Relaxed structures: amorphous SiO2/HfO2 with an oxide layer of 75% Ag and 25% Ac

Each slab has the added oxide between SiO2 below and HfO2 above. Learned potentials melted, quenched and relaxed it. DFT then relaxed only its middle, for up to 12 steps.

A slab (Ac2Ag6Hf24O102Si24), relaxed in r2SCAN:
158
Lattice="10.5 0 0 0 10.5 0 0 0 29" pbc="T T F"
O 6.418 1.572 5.403
O 6.151 4.342 5.429
O 4.098 6.416 5.404
O 1.29 6.825 5.448
O 9.166 7.465 5.548
O 8.534 3.008 5.576
O 7.341 9.453 5.71
O 0.769 2.7 5.975
Si 6.956 3.012 5.972
O 10.021 4.987 6.038
Si 5.498 5.743 6.036
O 6.619 6.899 5.98
O 4.811 10.078 5.968
Si 2.75 7.057 6.143
Si 6.309 0.128 6.162
Si 10.364 6.546 6.178
Si 7.791 7.989 6.263
O 2.642 0.963 6.433
Si 9.867 3.431 6.383
O 2.774 8.665 6.374
Si 3.431 10.082 6.797
Si 2.055 2.389 6.931
O 3.116 3.634 6.951
O 5.06 5.32 7.543
O 2.64 6.227 7.537
O 6.863 2.955 7.605
O 6.517 0.387 7.747
O 10.346 6.828 7.789
Ag 0.451 9.235 7.849
Si 3.524 4.917 7.896
O 8.091 8.083 7.87
O 9.66 3.035 7.958
O 3.594 10.123 8.403
O 1.585 2.335 8.489
Si 6.589 1.735 8.633
O 10.16 0.508 8.735
Si 9.029 7.041 8.709
Si 0.028 2.05 8.909
O 8.13 5.674 8.883
O 5.157 2.192 9.316
O 3.2 4.662 9.419
O 5.552 9.292 9.938
Si 4.019 9.834 9.938
O 7.542 1.436 9.96
O 9.679 7.671 10.04
O 10.318 2.561 10.408
Ag 1.118 8.107 10.356
Ag 9.241 9.891 10.435
Ag 7.307 5.365 10.748
O 3.14 8.615 10.689
O 3.878 0.659 10.879
Si 4.625 2.129 10.862
Si 2.892 4.632 10.99
O 3.651 3.273 11.44
O 1.344 4.478 11.403
Si 6.229 8.967 11.396
O 7.678 8.247 11.457
Si 7.208 1.333 11.589
O 3.421 6.044 11.579
Si 0.132 3.443 11.703
O 5.954 2.342 11.799
Si 3.619 7.602 12.003
O 5.194 7.914 12.038
O 6.508 10.432 12.002
O 9.3 4.258 12.121
O 8.509 1.47 12.521
O 0.449 2.386 12.887
O 7.808 6.13 12.934
Si 7.994 7.727 13.007
O 2.911 7.955 13.364
Si 8.62 4.824 13.503
Si 9.777 1.535 13.622
O 9.465 8.096 13.579
O 10.299 0.027 13.855
O 6.899 8.467 13.868
O 7.489 3.869 14.084
O 9.818 5.249 14.491
Si 9.776 9.26 14.735
O 9.294 2.202 14.996
O 4.437 9.843 15.071
Ag 3.042 0.987 15.281
Hf 3.374 8.07 15.404
O 1.594 2.518 15.601
Hf 6.364 9.343 15.563
Hf 7.307 2.754 15.736
O 0.435 8.588 15.653
O 8.507 9.585 15.662
Ag 3.07 4.189 15.754
Hf 0.106 6.463 15.836
O 2.13 6.468 15.785
O 5.225 7.443 15.816
O 6.479 0.872 16.127
O 5.606 3.618 16.233
Hf 0.118 2.946 16.765
O 8.967 6.938 16.922
O 8.295 3.637 17.183
O 0.096 5.03 17.287
O 3.547 8.609 17.375
O 9.666 1.419 17.568
O 3.998 1.801 17.559
O 4.109 5.522 17.612
O 6.243 9.125 17.655
Hf 5.208 7.245 17.916
Hf 5.477 0.611 18.002
Hf 5.36 4.035 18.121
Ac 9.753 9.136 18.221
O 1.401 3.033 18.391
O 6.597 5.694 18.397
Hf 8.702 5.579 18.453
O 6.537 2.137 18.679
O 1.279 7.771 18.695
O 1.616 0.132 18.89
Ac 2.003 5.441 18.986
Hf 2.706 1.8 19.148
Hf 8.54 2.074 19.115
Hf 2.701 8.985 19.178
O 4.226 0.154 19.571
O 3.981 3.592 19.571
O 9.332 3.843 19.59
O 9.339 7.011 19.576
O 4.114 7.386 19.594
O 9.091 0.299 19.738
O 2.806 1.971 21.286
O 8.056 1.97 21.289
O 2.806 5.473 21.286
O 8.056 5.471 21.288
O 2.807 8.97 21.286
O 8.056 8.969 21.288
O 0.083 1.968 21.488
O 5.335 1.97 21.484
O 0.084 5.467 21.487
O 5.335 5.469 21.483
O 0.084 8.968 21.485
O 5.334 8.97 21.483
Hf 4.223 0.221 21.77
Hf 9.473 0.216 21.773
Hf 4.223 3.72 21.769
Hf 9.472 3.717 21.774
Hf 4.222 7.22 21.769
Hf 9.472 7.217 21.774
Hf 1.559 1.967 22.873
Hf 6.808 1.968 22.874
Hf 1.559 5.467 22.873
Hf 6.809 5.469 22.874
Hf 1.56 8.966 22.872
Hf 6.808 8.969 22.873
O 2.856 0.219 23.243
O 8.105 0.218 23.246
O 2.854 3.719 23.242
O 8.104 3.72 23.247
O 2.856 7.22 23.245
O 8.105 7.22 23.248
O 0.414 0.216 23.299
O 5.663 0.22 23.296
O 0.414 3.717 23.301
O 5.663 3.721 23.297
O 0.415 7.217 23.298
O 5.664 7.22 23.295

A slab (Ac2Ag6Hf24O102Si24), relaxed in r2SCAN:
158
Lattice="10.5 0 0 0 10.5 0 0 0 29" pbc="T T F"
O 2.559 4.74 5.283
O 4.433 6.752 5.297
O 5.259 4.156 5.353
O 10.474 4.151 5.62
Si 4.066 5.213 5.731
O 2.59 8.597 5.729
O 5.955 1.586 5.838
O 5.133 9.379 5.793
O 7.864 3.404 6.03
O 10.284 9.016 6.008
Si 4.122 8.143 6.136
Si 6.244 3.152 6.217
Si 1.242 4.993 6.235
O 0.971 6.608 6.266
O 7.634 10.082 6.294
Si 1.165 8.214 6.437
Si 6.064 0.06 6.451
Si 9.262 3.897 6.695
Si 8.955 9.348 6.933
O 3.843 5.244 7.33
O 9.126 5.378 7.337
O 8.441 7.936 7.507
O 4.256 7.725 7.734
O 5.896 3.523 7.763
O 1.379 4.453 7.786
O 9.848 2.943 7.909
O 5.434 0.229 7.951
O 1.408 8.662 7.97
O 6.817 6.023 8.111
O 9.446 10.3 8.147
Si 8.358 6.497 8.187
Si 3.867 6.323 8.524
Si 6.134 4.733 8.824
Si 0.545 3.571 8.884
O 2.622 6.737 9.415
Si 1.615 7.996 9.412
O 4.832 5.482 9.502
Si 5.951 10.167 9.453
Si 8.928 0.33 9.594
O 7.323 0.526 9.638
O 1.351 2.549 9.817
O 8.606 6.462 9.777
O 10.454 4.67 9.896
O 6.412 8.623 9.979
O 0.333 7.354 10.063
O 6.88 4.208 10.175
O 9.539 1.66 10.285
O 2.099 9.219 10.335
O 4.759 0.043 10.484
Si 9.99 6.07 10.537
O 9.421 9.68 10.597
Si 0.399 2.101 11.087
Si 6.632 7.971 11.52
O 1.184 0.835 11.736
Si 6.63 4.704 11.727
O 6.378 6.359 11.73
Si 1.715 9.825 11.755
O 9.966 5.991 12.112
Si 4.655 10.22 12.085
O 0.075 3.128 12.24
O 8.113 8.236 12.184
Si 9.284 9.366 12.166
O 5.384 3.815 12.328
O 5.577 8.909 12.391
O 0.451 8.972 12.447
O 3.118 9.859 12.581
O 7.886 4.238 12.656
O 5.125 1.097 12.8
Ag 8.072 2.021 12.954
O 8.962 0.052 13.185
Si 4.78 2.641 13.31
O 3.219 2.881 13.54
Hf 9.811 4.583 13.539
Ag 1.317 1.375 14.184
Ag 0.918 8.395 14.413
O 0.651 5.826 14.56
O 5.544 2.684 14.774
O 0.284 3.236 14.911
Ag 6.67 5.197 15.083
O 8.773 5.199 15.189
Ac 2.498 4.461 15.283
O 4.613 5.859 15.264
Ag 9.141 9.942 15.359
O 3.968 8.433 16.011
Ag 9.484 2.154 16.058
Hf 10.066 6.28 16.306
O 8.816 8.003 16.349
Si 4.627 7.001 16.376
O 1.07 7.78 16.364
Hf 4.872 2.025 16.553
O 2.949 2.278 16.552
O 5.987 7.112 17.303
O 5.193 0.334 17.442
Hf 2.522 8.554 17.449
O 8.352 1.19 17.476
O 1.002 5.134 17.465
O 3.599 6.585 17.652
O 5.231 3.309 17.933
O 8.719 5.992 17.928
Hf 7.915 7.824 18.086
O 1.522 10.187 18.21
Ac 1.513 2.185 18.576
O 1.463 7.687 19.008
O 9.696 3.304 19.075
O 3.863 8.83 19.116
O 9.325 8.771 19.085
Hf 5.046 7.163 19.248
Hf 8.437 1.729 19.299
Hf 1.694 5.678 19.292
O 6.434 8.743 19.258
Hf 5.188 10.328 19.328
O 2.994 3.918 19.413
Hf 8.533 4.863 19.586
O 7.111 3.408 19.726
Hf 0.523 9.352 19.709
Hf 4.86 3.234 19.849
O 3.79 1.391 19.896
O 6.818 6.206 19.931
O 10.272 0.827 20.002
O 6.709 0.944 20.068
O 10.342 5.865 20.1
O 3.475 6.299 20.15
O 1.58 4.821 21.674
O 5.081 4.821 21.674
O 8.583 4.821 21.673
O 1.582 10.07 21.675
O 5.08 10.071 21.675
O 8.583 10.07 21.676
O 1.581 2.096 21.867
O 5.081 2.096 21.87
O 8.579 2.096 21.867
O 1.58 7.348 21.866
O 5.081 7.347 21.869
O 8.581 7.347 21.867
Hf 3.331 0.981 22.158
Hf 6.83 0.982 22.159
Hf 10.329 0.981 22.157
Hf 3.33 6.232 22.156
Hf 6.83 6.232 22.157
Hf 10.33 6.231 22.156
Hf 1.581 3.567 23.257
Hf 5.081 3.568 23.257
Hf 8.581 3.568 23.257
Hf 1.581 8.817 23.258
Hf 5.082 8.818 23.259
Hf 8.582 8.817 23.259
O 3.33 4.862 23.63
O 6.833 4.861 23.63
O 10.33 4.862 23.63
O 3.331 10.111 23.634
O 6.831 10.11 23.633
O 10.332 10.112 23.633
O 3.331 2.42 23.683
O 6.83 2.419 23.686
O 10.33 2.42 23.68
O 3.33 7.67 23.682
O 6.831 7.669 23.684
O 10.331 7.669 23.682

A slab (Ac2Ag6Hf24O102Si24), relaxed in r2SCAN:
158
Lattice="10.5 0 0 0 10.5 0 0 0 29" pbc="T T F"
O 8.712 0.802 5.422
O 0.924 1.578 5.536
O 3.571 0.845 5.589
O 3.072 6.178 5.577
O 9.361 3.34 5.664
O 2.744 3.464 5.677
O 6.132 10.405 5.82
O 8.337 8.736 5.863
Si 9.87 1.815 6.001
O 0.664 5.128 5.985
O 4.128 8.732 6.047
Si 2.43 1.911 6.105
O 8.807 6.131 6.073
Si 2.249 4.91 6.226
Si 7.721 10.218 6.165
Si 4.583 10.281 6.346
Si 9.651 4.77 6.407
Si 3.612 7.319 6.634
Si 8.448 7.494 6.903
O 4.711 6.505 7.512
O 9.931 1.533 7.605
O 7.008 7.413 7.597
O 2.352 7.602 7.643
O 2.51 1.845 7.733
O 7.852 10.403 7.778
O 4.439 0.126 7.949
O 2.392 4.998 7.851
O 9.295 4.494 7.98
O 9.434 7.773 8.181
O 7.606 2.42 8.274
O 6.715 4.896 8.362
Si 6.062 6.389 8.372
Si 8.604 1.15 8.458
Si 7.96 3.932 8.732
Si 2.115 6.365 8.682
Si 3.667 1.329 8.751
O 4.771 2.489 9.127
O 0.632 6.389 9.315
Si 10.029 7.524 9.641
Ag 6.191 10.201 9.78
O 3.154 0.375 9.905
O 9.193 0.718 9.917
O 5.796 6.854 9.872
O 2.95 6.869 9.973
O 8.143 3.62 10.341
O 3.604 4.601 10.426
O 10.473 8.941 10.351
O 8.928 6.733 10.521
Si 4.413 3.242 10.607
Si 10.235 10.464 10.957
O 1.11 0.799 11.215
Si 3.103 5.903 11.268
Si 2.731 0.821 11.403
O 5.759 3.657 11.359
Si 5.668 7.223 11.441
O 6.691 1.291 11.497
O 3.351 2.341 11.457
Si 7.179 2.857 11.544
O 5.758 8.814 11.587
Ag 10.38 4.118 11.956
O 4.315 6.605 12.131
Si 8.438 6.846 12.066
O 1.806 5.652 12.171
O 6.87 6.399 12.197
O 8.441 8.407 12.36
O 9.645 0.063 12.464
O 3.508 10.448 12.461
O 7.959 3.302 12.877
Hf 5.513 10.446 12.943
O 9.238 5.865 13.047
Si 8.799 9.549 13.451
Ag 2.126 4.133 13.664
O 7.504 10.346 13.948
Ag 9.822 2.191 14.04
Ag 0.687 6.952 14.22
O 5.321 1.333 14.326
Hf 7.788 4.914 14.364
O 5.248 9.216 14.511
O 5.818 4.63 14.624
O 9.678 8.846 14.591
O 3.148 2.889 14.982
O 7.845 6.633 15.329
Ac 4.253 7.086 15.255
Hf 5.021 3.036 15.484
O 8.785 3.813 15.568
O 2.174 5.702 15.617
Ag 1.43 2.195 15.832
Hf 6.135 0.024 15.863
O 2.441 8.63 15.908
O 6.82 1.947 16.237
Hf 8.906 7.95 16.329
O 10.191 1.564 16.75
O 7.477 9.312 16.674
Si 1.405 5.498 17.023
O 0.174 6.612 17.04
Hf 8.419 2.607 17.191
Si 1.689 9.107 17.208
O 0.043 9.204 17.19
O 4.833 3.789 17.286
O 4.89 0.332 17.363
O 0.761 4.054 17.421
O 4.792 7.447 17.439
O 2.015 0.064 17.936
O 2.431 5.623 18.346
O 8.572 7.552 18.296
O 8.426 0.858 18.384
O 7.528 3.826 18.436
Hf 10.407 0.584 18.523
O 1.933 8.126 18.547
Hf 3.764 0.691 18.993
O 2.641 2.364 18.996
Hf 5.687 3.898 19.008
Hf 3.779 7.252 19.026
Hf 10.435 7.41 18.99
Ac 7.311 9.414 19.239
Hf 1.392 3.812 19.339
O 0 2.303 19.594
O 4.607 9.209 19.632
O 5.154 2.065 19.661
O 0.044 5.596 19.727
O 4.927 5.678 19.667
O 10.032 9.341 19.69
O 3.436 0.445 21.299
O 8.688 0.439 21.297
O 3.437 3.933 21.29
O 8.691 3.951 21.289
O 3.442 7.422 21.296
O 8.694 7.45 21.288
O 0.715 0.441 21.504
O 5.96 0.443 21.493
O 0.713 3.944 21.491
O 5.965 3.942 21.477
O 0.721 7.444 21.488
O 5.967 7.438 21.479
Hf 4.845 2.193 21.779
Hf 10.102 2.194 21.782
Hf 4.846 5.688 21.773
Hf 10.101 5.696 21.775
Hf 4.853 9.187 21.777
Hf 10.101 9.191 21.787
Hf 2.186 0.44 22.887
Hf 7.433 0.443 22.878
Hf 2.185 3.94 22.878
Hf 7.43 3.946 22.87
Hf 2.185 7.436 22.88
Hf 7.435 7.441 22.87
O 8.721 2.2 23.244
O 3.475 5.679 23.25
O 8.722 5.7 23.24
O 3.477 9.183 23.244
O 1.034 2.194 23.312
O 3.475 2.193 23.256
O 6.283 2.199 23.303
O 1.032 5.694 23.308
O 6.28 5.692 23.299
O 1.037 9.186 23.317
O 6.286 9.189 23.301
O 8.725 9.192 23.253

A slab (Ac2Ag6Hf24O102Si24), relaxed in r2SCAN:
158
Lattice="10.5 0 0 0 10.5 0 0 0 29" pbc="T T F"
O 4.519 5.859 5.29
O 6.736 7.377 5.429
O 4.384 8.617 5.391
O 4.951 3.143 5.624
O 5.227 0.574 5.826
O 8.844 5.83 5.767
Si 5.155 7.275 5.813
O 8.979 3.137 5.966
O 2.621 10.382 6.078
O 0.638 4.596 6.223
Si 4.517 4.554 6.281
Si 4.161 9.939 6.298
Si 8.043 7.101 6.364
O 9.036 8.365 6.426
O 8.569 0.456 6.472
O 1.422 2.11 6.534
Si 9.541 4.578 6.482
Si 5.426 1.963 6.641
Si 8.461 1.982 6.988
O 3.075 4.313 6.974
Si 1.598 0.597 7.114
Si 1.624 3.633 7.088
O 6.899 2.22 7.207
Si 9.264 9.726 7.262
O 0.322 10.137 7.307
O 5.689 4.797 7.388
O 5.017 7.252 7.439
O 7.51 6.721 7.861
O 4.37 9.854 7.937
O 4.508 1.939 7.995
O 9.303 4.631 8.116
Si 6.006 6.187 8.16
O 9.339 2.092 8.369
O 2.257 0.732 8.592
O 1.1 3.578 8.641
O 8.564 9.489 8.729
Si 3.866 0.668 8.779
Si 10.008 3.449 9.001
O 5.67 5.967 9.71
Ag 2.092 8.929 9.994
O 4.215 0.654 10.322
Ag 7.015 2.851 10.334
Si 8.777 9.988 10.268
O 9.569 3.632 10.505
O 7.883 0.772 10.579
O 3.575 7.39 10.632
O 10.395 10.317 10.595
Si 4.929 6.647 11.032
O 8.304 8.812 11.272
O 6.072 7.562 11.696
O 2.164 0.289 11.924
Si 3.805 0.534 11.925
Si 0.543 0.456 11.985
Ag 1.97 7.115 12.009
Si 9.629 3.25 12.108
O 4.572 5.441 12.079
O 0.202 2.025 12.166
O 8.303 6.393 12.44
Si 7.531 7.813 12.357
O 4.317 1.954 12.552
O 8.158 2.828 12.601
O 4.695 9.925 12.604
Ac 7.162 0.432 12.916
O 10.157 4.551 12.866
O 0.281 7.149 13.11
O 10.304 10.141 13.176
Si 9.664 6.059 13.312
Si 4.243 5.211 13.65
O 7.405 8.675 13.707
O 2.649 5.001 13.921
O 5.025 3.856 14.117
Si 4.649 2.271 14.161
Ag 4.477 8.594 14.388
Ag 7.595 3.919 14.495
O 4.828 6.357 14.636
O 5.955 1.47 14.672
Si 10.238 10.275 14.816
O 9.164 5.969 14.875
O 3.36 1.913 15.003
O 9.004 0.834 15.156
O 0.978 0.715 15.267
Si 2.041 4.969 15.476
O 0.861 3.836 15.6
O 10.242 8.926 15.663
O 1.447 6.436 15.822
Hf 10.364 2.318 16.308
Hf 10.118 6.915 16.315
Hf 2.785 0.629 16.395
O 6.803 4.731 16.358
O 4.275 9.774 16.373
O 3.3 4.733 16.461
Hf 5.049 5.661 16.621
Ac 6.932 10.418 16.704
O 1.151 1.702 17.599
O 5.272 7.393 17.63
O 6.225 2.052 17.727
O 9.044 2.985 17.687
O 9.078 8.098 17.763
O 1.996 9.53 17.76
O 3.647 1.405 17.944
O 10.2 5.832 18.025
O 9.042 0.337 18.073
Hf 7.156 3.809 18.126
Hf 0.078 9.48 18.432
O 5.319 4.875 18.51
Hf 3.998 9.169 18.484
O 5.792 10.093 18.727
O 7.632 5.389 19.34
Hf 5.258 1.426 19.446
Hf 9.056 6.84 19.406
Hf 2.174 1.521 19.507
Hf 9.354 1.763 19.492
Hf 5.79 6.608 19.532
Ag 1.33 5.433 19.718
O 0.404 0.344 19.82
O 3.597 0.041 19.932
O 7.394 2.537 19.922
O 4.064 7.753 19.879
O 7.32 7.878 19.92
O 0.163 8.093 19.879
O 3.772 2.744 20.033
O 0.458 2.9 19.96
O 2.11 1.507 21.615
O 5.602 1.504 21.616
O 9.097 1.504 21.617
O 2.106 6.763 21.59
O 5.599 6.758 21.594
O 9.098 6.759 21.591
O 2.106 4.033 21.8
O 5.602 4.031 21.81
O 9.102 4.03 21.805
O 2.108 9.29 21.788
O 5.611 9.288 21.791
O 9.106 9.288 21.789
Hf 0.355 2.918 22.097
Hf 3.853 2.915 22.102
Hf 7.351 2.917 22.103
Hf 0.357 8.173 22.068
Hf 3.858 8.171 22.07
Hf 7.357 8.17 22.072
Hf 2.109 0.249 23.192
Hf 5.609 0.249 23.195
Hf 9.107 0.248 23.194
Hf 2.105 5.511 23.179
Hf 5.602 5.511 23.186
Hf 9.104 5.511 23.181
O 0.353 6.803 23.54
O 3.851 6.803 23.547
O 7.351 6.803 23.549
O 0.356 1.544 23.567
O 3.855 1.543 23.576
O 7.351 1.545 23.578
O 0.356 4.363 23.615
O 3.85 4.361 23.622
O 7.354 4.363 23.62
O 0.358 9.601 23.606
O 3.86 9.599 23.606
O 7.36 9.6 23.611

A slab (Ac2Ag6Hf24O102Si24), relaxed in r2SCAN:
158
Lattice="10.5 0 0 0 10.5 0 0 0 29" pbc="T T F"
O 7.79 6.24 5.346
O 10.41 6.859 5.336
O 4.939 6.402 5.398
O 6.233 4.165 5.571
O 9.533 4.225 5.676
O 2.525 7.428 5.721
O 0.733 9.463 5.707
O 2.498 0.951 5.886
Si 6.339 5.727 5.901
Si 9.263 5.832 5.929
O 10.414 1.648 5.993
O 7.831 2.153 5.968
O 5.089 1.95 6.13
Si 0.988 7.881 6.057
Si 1.001 0.464 6.334
Si 6.422 2.822 6.439
Si 9.294 2.764 6.402
Si 3.802 6.824 6.513
Si 3.625 1.691 6.798
O 2.949 3.075 7.285
O 3.467 5.588 7.546
O 6.349 5.993 7.508
O 4.55 7.909 7.478
O 9.305 6.053 7.553
O 0.857 7.606 7.659
O 0.977 0.293 7.94
O 1.061 4.887 7.896
O 3.947 0.714 8.031
O 9.174 3.035 8.026
O 6.599 3.22 8.026
O 7.126 8.416 7.983
Si 2.572 4.368 8.159
Si 5.906 7.375 8.213
Si 0.24 6.236 8.289
O 9.079 9.995 8.671
O 6.504 0.295 8.776
Si 7.905 3.385 9.003
Si 7.565 9.588 9.002
Si 0.068 10.431 9.186
Si 4.936 0.629 9.303
O 2.887 4.011 9.683
O 8.05 4.815 9.812
O 5.637 7.112 9.786
O 0.244 6.469 9.859
O 0.005 1.279 10.056
O 0.881 9.35 10.069
O 4.508 1.942 10.189
O 4.551 9.859 10.23
O 7.883 2.316 10.251
O 7.421 8.933 10.512
Si 3.411 2.973 10.855
Si 6.46 7.737 11.061
Ag 3.873 6.076 11.194
Si 8.146 5.219 11.41
O 1.999 2.289 11.484
Si 0.452 6.391 11.468
Si 0.528 1.563 11.554
O 7.233 6.514 11.735
Si 1.218 9.24 11.659
Si 4.352 9.533 11.813
Si 8.145 2.442 11.871
O 9.614 5.613 11.946
O 4.057 3.836 12.011
O 1.762 5.651 11.958
O 2.804 9.099 11.993
O 0.443 7.902 12.109
O 5.306 8.223 12.088
O 9.769 2.36 12.204
O 0.707 0.134 12.331
O 7.674 3.945 12.279
O 4.877 0.233 12.72
O 7.276 1.348 12.65
Si 6.09 0.831 13.679
Ac 2.524 4.307 13.91
O 6.778 10.099 14.538
O 5.417 1.908 14.619
Ag 10.129 6.653 14.662
O 9.883 8.725 14.736
O 0.127 4.656 14.96
O 9.164 1.607 15.129
O 1.635 2.344 15.135
O 3.621 5.878 15.193
Ag 2.808 0.667 15.257
O 3.858 9.41 15.334
Hf 8.828 10.178 15.438
Ag 1.628 8.627 15.459
Hf 10.444 2.913 15.834
Ag 5.473 3.243 16.145
Hf 5.531 9.241 16.261
O 7.538 9.666 16.892
Hf 3.7 6.079 17.083
O 10.036 10.32 17.141
O 5.337 7.518 17.244
Ag 0.058 6.841 17.269
O 2.347 7.569 17.534
O 5.223 4.647 17.646
O 2.31 4.681 17.666
O 0.138 2.592 17.828
O 5.143 9.97 18.021
Hf 0.837 0.49 18.494
O 8.859 4.801 18.579
O 8.946 8.063 18.628
O 7.517 1.487 18.655
O 2.537 1.609 18.745
Hf 8.401 10.055 18.679
Hf 1.927 3.482 19.138
Hf 5.397 8.197 19.293
Hf 8.905 2.903 19.369
O 4.034 6.537 19.389
Ac 5.14 1.351 19.482
Hf 5.505 5.024 19.539
Hf 2.071 7.67 19.536
O 9.801 0.881 19.606
O 0.97 9.324 19.553
O 0.463 6.518 19.744
Hf 8.93 6.453 19.7
O 6.764 6.594 19.672
O 3.802 3.804 20.022
O 6.949 9.429 19.998
O 0.193 3.696 20.134
O 7.02 3.743 20.085
O 3.728 9.068 20.076
O 1.924 2.533 21.686
O 5.421 2.532 21.686
O 8.922 2.532 21.687
O 1.92 7.782 21.687
O 5.423 7.783 21.689
O 8.922 7.783 21.689
O 1.926 5.058 21.879
O 5.422 5.057 21.882
O 8.923 5.056 21.885
O 1.924 10.308 21.882
O 5.425 10.307 21.881
O 8.922 10.306 21.886
Hf 0.174 3.944 22.17
Hf 3.673 3.943 22.171
Hf 7.172 3.944 22.17
Hf 0.173 9.193 22.173
Hf 3.673 9.195 22.171
Hf 7.173 9.193 22.175
Hf 1.924 1.28 23.269
Hf 5.424 1.278 23.269
Hf 8.923 1.279 23.271
Hf 1.925 6.528 23.269
Hf 5.423 6.528 23.271
Hf 8.924 6.528 23.271
O 0.174 2.57 23.64
O 3.673 2.572 23.642
O 7.169 2.571 23.641
O 0.173 7.818 23.644
O 3.669 7.822 23.641
O 7.173 7.821 23.646
O 0.174 0.131 23.696
O 3.674 0.132 23.695
O 7.172 0.131 23.7
O 0.176 5.378 23.695
O 3.674 5.381 23.698
O 7.171 5.382 23.695

A slab (Ac2Ag6Hf24O102Si24), relaxed in r2SCAN:
158
Lattice="10.5 0 0 0 10.5 0 0 0 29" pbc="T T F"
O 7.074 5.351 5.309
O 8.519 3.264 5.38
O 4.987 6.878 5.469
O 9.658 9.838 5.501
O 0.181 1.954 5.649
O 5.812 2.971 5.748
O 0.359 4.674 5.661
O 2.232 6.563 5.739
O 10.15 7.222 5.672
O 3.707 4.437 5.784
O 7.643 7.976 5.75
Si 7.146 3.866 5.978
Si 6.57 6.749 5.96
Si 9.993 3.36 6.072
Si 3.713 6.039 6.132
Si 0.732 6.16 6.241
Si 9.18 8.419 6.177
Si 0.029 0.477 6.3
O 3.584 1.677 6.392
Si 4.358 3.107 6.481
O 1.559 10.446 6.509
Si 2.772 0.63 7.351
O 6.54 6.491 7.548
O 7.267 3.893 7.603
O 9.779 0.637 7.745
O 9.819 3.483 7.683
O 3.912 6.239 7.736
O 9.44 8.628 7.796
O 0.684 6.24 7.871
O 3.672 9.899 7.952
O 4.418 3.445 8.052
O 2.139 1.494 8.579
Si 8.556 4.02 8.557
Si 5.299 6.483 8.56
Si 9.726 9.904 8.821
O 8.817 5.601 8.88
Si 10.427 5.84 9.22
O 5.002 8.034 9.26
Si 3.696 9.031 9.356
Si 4.639 3.689 9.668
O 5.288 5.388 9.691
O 0.563 9.555 9.688
O 8.571 3.113 9.888
O 0.635 4.525 9.893
O 2.564 7.942 9.946
O 8.576 10.24 9.88
Si 2.861 1.317 10.037
O 4.215 2.096 10.107
O 6.083 3.36 10.348
O 0.087 7.031 10.325
O 3.223 4.338 10.395
O 3.284 10.261 10.413
Si 1.087 8.298 10.573
Si 1.758 3.845 10.874
O 1.773 2.153 10.971
Si 7.417 2.931 11.015
Si 8.442 0.169 11.457
Ag 3.983 6.399 11.486
O 7.411 1.424 11.562
O 7.71 9.366 12.117
O 9.802 0.534 12.178
O 7.73 4.024 12.194
O 1.153 8.505 12.185
O 7.752 6.679 12.283
O 1.375 4.2 12.382
Ag 9.964 5.476 12.392
Si 7.093 5.32 12.939
O 5.499 5.439 12.941
Si 7.924 8.12 13.085
Ac 0.735 1.877 13.465
O 9.483 8.05 13.661
Si 0.582 8.487 13.74
Ag 4.033 4.479 14.238
O 9.9 3.684 14.356
O 7.739 5.204 14.439
Ag 4.821 7.283 14.447
O 6.951 8.109 14.356
O 0.821 9.904 14.482
Ag 1.139 5.127 14.635
O 1.309 7.389 14.68
O 7.613 2.515 15.04
Si 8.498 3.855 15.125
O 2.709 3.679 15.533
O 4.473 1.434 15.614
O 1.216 1.514 15.847
Hf 6.079 2.181 16.311
O 5.743 4.167 16.287
Ag 2.571 6.712 16.281
Ac 8.233 7.219 16.299
O 8.655 4.42 16.631
Hf 0.825 10.269 16.581
O 9.535 9.285 16.668
Hf 2.922 2.179 16.768
O 2.658 10.498 17.538
O 7.028 1.028 17.739
O 3.592 5.844 17.847
O 10.271 0.855 17.995
O 6.724 6.071 18.049
O 9.836 6.374 18.002
O 4.766 2.584 18.08
Hf 5.222 4.61 18.114
O 7.221 8.612 18.281
Hf 8.577 10.138 18.354
O 1.936 2.752 18.463
Hf 8.565 4.767 18.618
O 6.853 3.666 19.128
O 1.886 8.28 19.183
O 9.7 3.489 19.416
Hf 3.187 9.96 19.411
Hf 0.481 2.018 19.453
O 4.576 8.319 19.5
O 9.616 8.989 19.534
Hf 6.443 1.735 19.583
Hf 3.174 6.745 19.618
Hf 6.473 7.345 19.621
Hf 10.436 7.27 19.664
O 4.873 0.531 20.059
O 8.169 0.743 20.053
O 5.015 5.785 20.069
O 8.412 6.209 20.125
O 1.603 0.433 20.174
O 1.451 5.878 20.156
O 3.202 1.88 21.771
O 6.707 1.877 21.771
O 10.205 1.879 21.774
O 3.202 7.131 21.773
O 6.707 7.127 21.768
O 10.208 7.128 21.768
O 3.205 4.601 21.968
O 6.705 4.599 21.961
O 10.206 4.6 21.97
O 6.706 9.849 21.964
O 3.204 9.852 21.97
O 10.204 9.851 21.965
Hf 1.454 0.466 22.257
Hf 4.956 0.464 22.254
Hf 8.456 0.466 22.255
Hf 1.456 5.716 22.257
Hf 4.955 5.715 22.253
Hf 8.456 5.714 22.251
Hf 3.205 3.128 23.357
Hf 6.705 3.129 23.354
Hf 10.205 3.128 23.361
Hf 3.204 8.379 23.358
Hf 6.706 8.377 23.354
Hf 10.204 8.378 23.355
O 1.455 1.834 23.732
O 4.955 1.832 23.726
O 8.456 1.834 23.731
O 1.453 7.083 23.731
O 4.957 7.081 23.727
O 8.456 7.083 23.724
O 1.456 4.277 23.784
O 4.956 4.274 23.779
O 8.451 4.276 23.781
O 1.452 9.526 23.782
O 4.956 9.523 23.781
O 8.454 9.525 23.782
